Relaxed structures: Fm-3m TiN(100) on Fm-3m ZrO2(110)

6 cells of TiN(100) on 3 of ZrO2(110), with [011] along [1-1-2]; the film is strained by +4.0% and −2.0% in the plane and −0.2% along its normal. The learned potential PET-MAD placed the film on the substrate, for up to three pairs of terminations. DFT then relaxed up to 6 Å on each side of the interface, with the rest of the substrate held and the rest of the film rigid, and the same atoms of each slab alone.

The interface (36 N, 66 O, 36 Ti and 33 Zr atoms), relaxed in r2SCAN+rVV10:
171
Lattice="3.5926 5.0807 0 -7.1852 5.0807 0 0 0 44.8" pbc="T T F"
O -5.389 3.863 6.887
O -1.797 3.863 6.887
O 1.796 3.863 6.887
O -5.389 6.308 6.888
O -1.796 6.308 6.888
O 1.797 6.308 6.888
Zr -3.592 5.079 7.151
Zr 0.001 5.079 7.151
Zr -3.592 10.16 7.151
Zr -1.795 2.539 8.541
Zr -5.387 7.62 8.541
Zr -1.795 7.62 8.541
O 0.001 1.272 8.724
O -3.591 3.796 8.723
O 0.002 3.796 8.723
O -3.592 6.353 8.724
O 0.001 6.353 8.724
O -3.591 8.877 8.723
O -1.796 1.271 10.518
O -5.389 3.819 10.518
O -1.796 3.819 10.518
O 1.797 3.819 10.518
O -5.388 6.352 10.518
O -1.796 6.352 10.518
Zr 0 0 10.591
Zr -3.593 5.081 10.591
Zr 0 5.081 10.591
O 0 1.27 12.306
Zr -1.796 2.54 12.306
Zr 1.796 2.54 12.306
O -3.593 3.81 12.306
O 0 3.81 12.306
O -3.593 6.351 12.306
O 0 6.351 12.306
Zr -1.796 7.621 12.306
O -3.593 8.891 12.306
Zr 0 0 14.102
O -1.796 1.27 14.102
O -5.389 3.811 14.102
O -1.796 3.811 14.102
O 1.796 3.81 14.102
Zr -3.593 5.081 14.102
Zr 0 5.081 14.102
O -5.389 6.351 14.102
O -1.796 6.351 14.102
O 0 1.27 15.899
Zr -1.796 2.54 15.899
Zr 1.796 2.54 15.899
O -3.593 3.81 15.899
O 0 3.81 15.899
O -3.593 6.351 15.899
O 0 6.351 15.899
Zr -1.796 7.621 15.899
O -3.593 8.891 15.899
Zr 0 0 17.695
O -1.796 1.27 17.695
O -5.389 3.811 17.695
O -1.796 3.811 17.695
O 1.796 3.81 17.695
Zr -3.593 5.081 17.695
Zr 0 5.081 17.695
O -5.389 6.351 17.695
O -1.796 6.351 17.695
O 0 1.27 19.491
Zr -1.796 2.54 19.491
Zr 1.796 2.54 19.491
O -3.593 3.81 19.491
O 0 3.81 19.491
O -3.593 6.351 19.491
O 0 6.351 19.491
Zr -1.796 7.621 19.491
O -3.593 8.891 19.491
Zr 0.035 5.113 21.248
O 1.822 6.192 21.229
Zr -0.003 0.023 21.31
O 1.828 3.68 21.267
Zr -3.606 5.003 21.349
O -1.779 6.25 21.339
O -5.378 6.253 21.273
O -1.819 8.794 21.255
O -1.871 3.687 21.402
Zr -5.385 7.601 22.939
O 0.079 1.49 23.013
O -3.617 6.449 23.026
O 0.097 6.605 22.991
Zr -1.787 7.62 23.042
O 0.138 4.03 23.052
O -3.66 9.011 23.156
Zr -1.647 2.616 23.289
O -3.973 4.04 23.272
O -1.862 4.053 24.703
Zr -0.012 5.331 24.686
O 1.941 6.215 24.849
Zr -3.548 5.401 24.936
O -1.633 6.576 24.904
Zr 3.178 4.506 25.18
O -5.593 4.947 25.311
O -4.021 7.459 25.342
O 1.096 3.812 25.401
N -3.512 5.3 27.204
N 3.035 4.498 27.333
N 0.559 6.151 27.301
N 1.186 1.901 27.448
N -1.186 3.596 27.408
Ti 0.827 3.923 27.39
Ti -5.587 4.915 27.399
Ti -3.893 7.417 27.367
N -1.767 7.874 27.449
Ti -0.917 1.558 27.487
Ti -3.263 3.157 27.524
Ti -1.474 5.823 27.501
Ti 3.022 4.447 29.442
Ti -3.595 5.337 29.444
N -0.886 1.497 29.475
Ti 1.212 1.926 29.511
N -3.28 3.196 29.476
Ti -1.17 3.632 29.515
N 0.913 4.03 29.468
N -5.675 4.894 29.478
N -1.484 5.744 29.481
Ti 0.611 6.122 29.496
N -3.883 7.432 29.473
Ti -1.798 7.873 29.517
Ti -0.899 1.495 31.555
N 1.21 1.926 31.608
Ti -3.278 3.199 31.556
N -1.184 3.621 31.611
Ti 0.914 4.046 31.567
N 3.006 4.465 31.591
Ti -5.673 4.893 31.565
N -3.578 5.319 31.591
Ti -1.484 5.743 31.563
N 0.607 6.16 31.6
Ti -3.875 7.433 31.566
N -1.783 7.861 31.608
N -0.884 1.504 33.673
Ti 1.209 1.928 33.699
N -3.279 3.197 33.673
Ti -1.186 3.622 33.699
N 0.912 4.044 33.673
Ti 3.005 4.468 33.699
N -5.675 4.891 33.673
Ti -3.581 5.315 33.699
N -1.483 5.738 33.673
Ti 0.61 6.162 33.699
N -3.878 7.431 33.673
Ti -1.785 7.856 33.699
Ti -0.886 1.503 35.775
N 1.211 1.926 35.793
Ti -3.281 3.197 35.775
N -1.184 3.619 35.793
Ti 0.91 4.043 35.775
N 3.007 4.466 35.793
Ti -5.676 4.89 35.775
N -3.579 5.313 35.793
Ti -1.485 5.737 35.775
N 0.612 6.16 35.793
Ti -3.88 7.43 35.775
N -1.783 7.853 35.793
Ti 1.211 1.926 37.764
Ti -1.184 3.619 37.764
Ti 3.007 4.466 37.764
Ti -3.579 5.313 37.764
Ti 0.612 6.16 37.764
Ti -1.783 7.853 37.764
N -0.884 1.505 37.933
N -3.279 3.199 37.933
N 0.912 4.045 37.933
N -5.674 4.892 37.933
N -1.483 5.739 37.933
N -3.878 7.433 37.933

The strained slab of Fm-3m TiN(100) alone (36 N and 36 Ti atoms), relaxed in r2SCAN+rVV10:
72
Lattice="3.5926 5.0807 0 -7.1852 5.0807 0 0 0 24" pbc="T T F"
N 1.214 1.993 6.706
N -1.181 3.687 6.706
N 3.011 4.534 6.706
N -3.576 5.38 6.706
N 0.616 6.227 6.706
N -1.779 7.921 6.706
Ti -0.882 1.569 6.867
Ti -3.276 3.264 6.867
Ti 0.915 4.11 6.867
Ti -5.672 4.957 6.867
Ti -1.48 5.804 6.867
Ti -3.875 7.497 6.867
N -0.881 1.57 8.834
N -3.276 3.264 8.834
N 0.915 4.11 8.835
N -5.671 4.957 8.835
N -1.48 5.804 8.835
N -3.875 7.497 8.835
Ti 1.214 1.993 8.873
Ti -1.18 3.687 8.873
Ti 3.011 4.534 8.873
Ti -3.575 5.381 8.873
Ti 0.616 6.227 8.873
Ti -1.779 7.921 8.873
Ti -0.881 1.57 10.924
Ti -3.276 3.264 10.924
Ti 0.916 4.11 10.924
Ti -5.671 4.957 10.924
Ti -1.48 5.804 10.924
Ti -3.875 7.497 10.924
N 1.215 1.993 10.974
N -1.18 3.687 10.974
N 3.011 4.534 10.975
N -3.575 5.38 10.974
N 0.616 6.227 10.974
N -1.779 7.921 10.974
N -0.879 1.57 13.04
N -3.275 3.264 13.04
N 0.917 4.11 13.04
N -5.67 4.957 13.04
N -1.478 5.804 13.04
N -3.873 7.497 13.04
Ti 1.214 1.994 13.066
Ti -1.181 3.688 13.066
Ti 3.01 4.535 13.066
Ti -3.576 5.381 13.066
Ti 0.615 6.228 13.066
Ti -1.78 7.922 13.066
Ti -0.881 1.569 15.142
Ti -3.276 3.263 15.142
Ti 0.915 4.109 15.142
Ti -5.671 4.956 15.142
Ti -1.48 5.803 15.142
Ti -3.875 7.497 15.142
N 1.216 1.992 15.16
N -1.179 3.686 15.16
N 3.012 4.532 15.16
N -3.574 5.379 15.16
N 0.617 6.226 15.16
N -1.778 7.92 15.16
Ti 1.216 1.992 17.131
Ti -1.179 3.685 17.131
Ti 3.012 4.532 17.131
Ti -3.574 5.379 17.131
Ti 0.617 6.226 17.131
Ti -1.778 7.919 17.131
N -0.879 1.571 17.3
N -3.274 3.265 17.3
N 0.917 4.112 17.3
N -5.669 4.958 17.3
N -1.478 5.805 17.3
N -3.873 7.499 17.3
